Relaxed point defects in ZnSnSbP (Cc)

Each is one defect in a periodic cell, named by the atoms that it adds and removes. Nearby atoms may have rearranged, and its site needn't be the most stable one. Unless it was free, the lattice is the bulk crystal's, which may come from another functional.

Zn in place of one Sn atom (P12Sb12Sn11Zn13, charge -2), loosely relaxed in r2SCAN+rVV10:
48
Lattice="-4.1936 -8.4311 5.9358 4.1936 -8.4311 -5.9358 8.4503 -4.2156 5.9139" pbc="T T T"
Sb 4.237 -9.37 -4.454
Sn 6.615 -9.357 -2.969
Zn 2.498 -5.078 -2.956
Zn 2.087 -9.628 -2.909
Sb 2.18 -7.344 -1.636
Sb 6.384 -11.718 -1.482
P 2.359 -11.506 -1.495
Sn 4.452 -7.518 -0.06
Zn 0.093 -7.201 -0.066
Zn 0.008 -15.554 0.036
Zn 4.212 -11.397 -0.008
Sn 0.398 -3.267 -0.047
Sn 0.335 -11.761 0.056
Sn 8.744 -11.632 0.051
P 0.29 -5.351 1.432
P 0.169 -13.771 1.546
P 8.711 -13.775 1.451
Sb 4.258 -13.573 1.513
P 4.492 -9.568 1.463
Sb 0.051 -9.358 1.473
Sb 4.277 -5.156 1.457
Sb 8.64 -9.342 1.622
Zn 2.05 -13.921 2.944
Zn 6.384 -9.697 2.894
Zn 2.123 -5.461 2.945
Zn 6.333 -18.114 2.975
Sn 6.663 -13.597 2.964
Zn -2.087 -9.738 2.988
Sn 2.431 -9.383 2.95
Sn 6.643 -5.15 2.964
Sn -1.744 -5.143 2.961
P 6.596 -19.945 4.448
P -1.796 -11.599 4.369
P 6.617 -11.509 4.422
Sb -2.051 -7.5 4.442
Sb 6.415 -7.521 4.433
P 2.39 -7.298 4.425
Sb 6.387 -15.935 4.482
P 2.375 -15.727 4.455
Sb 2.17 -11.725 4.456
Sn 4.564 -11.72 5.923
Zn -0.033 -11.369 5.902
Sn 0.333 -7.481 5.931
Zn 4.252 -7.167 5.906
Zn 4.195 -15.687 5.986
P 4.506 -13.792 7.4
P 0.294 -9.563 7.403
Sb 4.298 -9.357 7.415

Sn in place of one Zn atom (P12Sb12Sn13Zn11, charge +2), loosely relaxed in r2SCAN+rVV10:
48
Lattice="-4.1936 -8.4311 5.9358 4.1936 -8.4311 -5.9358 8.4503 -4.2156 5.9139" pbc="T T T"
Sb 4.26 -9.489 -4.301
Sn 6.722 -9.363 -2.919
Sn 2.369 -5.191 -2.927
Sb 6.369 -11.735 -1.496
P 2.382 -11.505 -1.493
Sb 2.149 -7.521 -1.432
Sn 0.095 -15.678 -0.021
Sn 0.314 -11.647 -0.034
Zn 4.229 -11.355 -0.019
Sn 4.544 -7.484 0.019
Sn 0.325 -3.308 -0.049
Sn 8.695 -11.697 0.053
P 8.678 -13.791 1.462
P 0.294 -13.68 1.536
Sb 4.271 -13.534 1.472
P 4.496 -9.561 1.466
Sb 0.083 -9.335 1.487
Sb 8.464 -9.328 1.495
P 0.287 -5.336 1.467
Sb 4.254 -5.124 1.482
Zn 6.351 -18.088 2.938
Sn 6.65 -5.216 2.915
Sn -1.784 -5.086 2.911
Zn 2.179 -13.915 2.985
Zn 10.445 -13.887 2.994
Sn 6.637 -13.587 2.967
Zn 6.317 -9.713 2.962
Sn 2.457 -9.378 2.969
Zn 2.119 -5.488 2.961
Sb -1.853 -7.547 4.284
Sb 6.373 -15.942 4.441
Sb 2.171 -11.726 4.443
P -1.8 -11.528 4.442
P 6.602 -11.518 4.429
Sb 6.376 -7.527 4.441
P 2.41 -7.299 4.424
P 2.393 -15.723 4.451
Zn 4.234 -15.597 5.92
Sn 4.555 -11.707 5.911
Zn 0.035 -11.389 5.927
Zn 8.425 -11.367 5.915
Zn 4.235 -7.163 5.917
Sn 0.415 -7.466 5.977
P 4.51 -13.779 7.373
P 0.315 -9.567 7.386
Sb 4.281 -9.355 7.388
Zn 6.354 -14.033 8.793
P 2.306 -11.541 10.311

Sn in place of one Zn atom (P12Sb12Sn13Zn11, charge +1, atomic moments summing to 0.5 μB), loosely relaxed in r2SCAN+rVV10:
48
Lattice="-4.1936 -8.4311 5.9358 4.1936 -8.4311 -5.9358 8.4503 -4.2156 5.9139" pbc="T T T"
Sb 4.298 -9.544 -4.34
Sn 2.425 -5.12 -2.951
Sn 6.711 -9.39 -2.929
Sb 6.355 -11.749 -1.497
P 2.382 -11.482 -1.476
Sb 2.141 -7.496 -1.517
Sn 8.719 -11.733 -0.018
Sn 0.331 -11.581 -0.003
Zn 4.229 -11.368 -0.012
Sn 4.508 -7.524 -0.038
Sn 0.333 -3.364 -0.014
P 8.716 -13.808 1.433
Sb 8.513 -9.364 1.448
Sb 4.215 -5.189 1.425
Sb 4.29 -13.546 1.485
P 4.499 -9.565 1.461
Sb 0.062 -9.294 1.509
P 0.254 -5.401 1.491
P 0.414 -13.466 1.669
Sn 6.614 -5.257 2.825
Zn 6.344 -18.107 2.896
Sn 6.679 -13.605 2.943
Zn 6.35 -9.713 2.933
Zn 10.506 -13.893 2.96
Sn 2.453 -9.379 2.961
Zn 2.106 -5.507 2.964
Sn -1.787 -5.112 2.979
Zn 2.252 -13.86 3.089
Sb 6.414 -15.964 4.42
P 6.615 -11.53 4.404
Sb -2.027 -7.517 4.438
Sb 6.402 -7.537 4.42
P 2.383 -7.313 4.436
P 2.398 -15.75 4.452
Sb 2.202 -11.684 4.516
P -1.824 -11.501 4.453
Zn 4.268 -15.619 5.889
Sn 4.596 -11.689 5.938
Zn 0.017 -11.406 5.936
Zn 8.435 -11.393 5.894
Zn 4.247 -7.184 5.889
Sn 0.356 -7.478 5.96
Sn 8.31 -19.765 6.057
P 4.526 -13.795 7.355
P 0.302 -9.571 7.379
Sb 4.314 -9.34 7.408
Zn 6.334 -13.956 8.847
P 2.255 -11.604 10.169
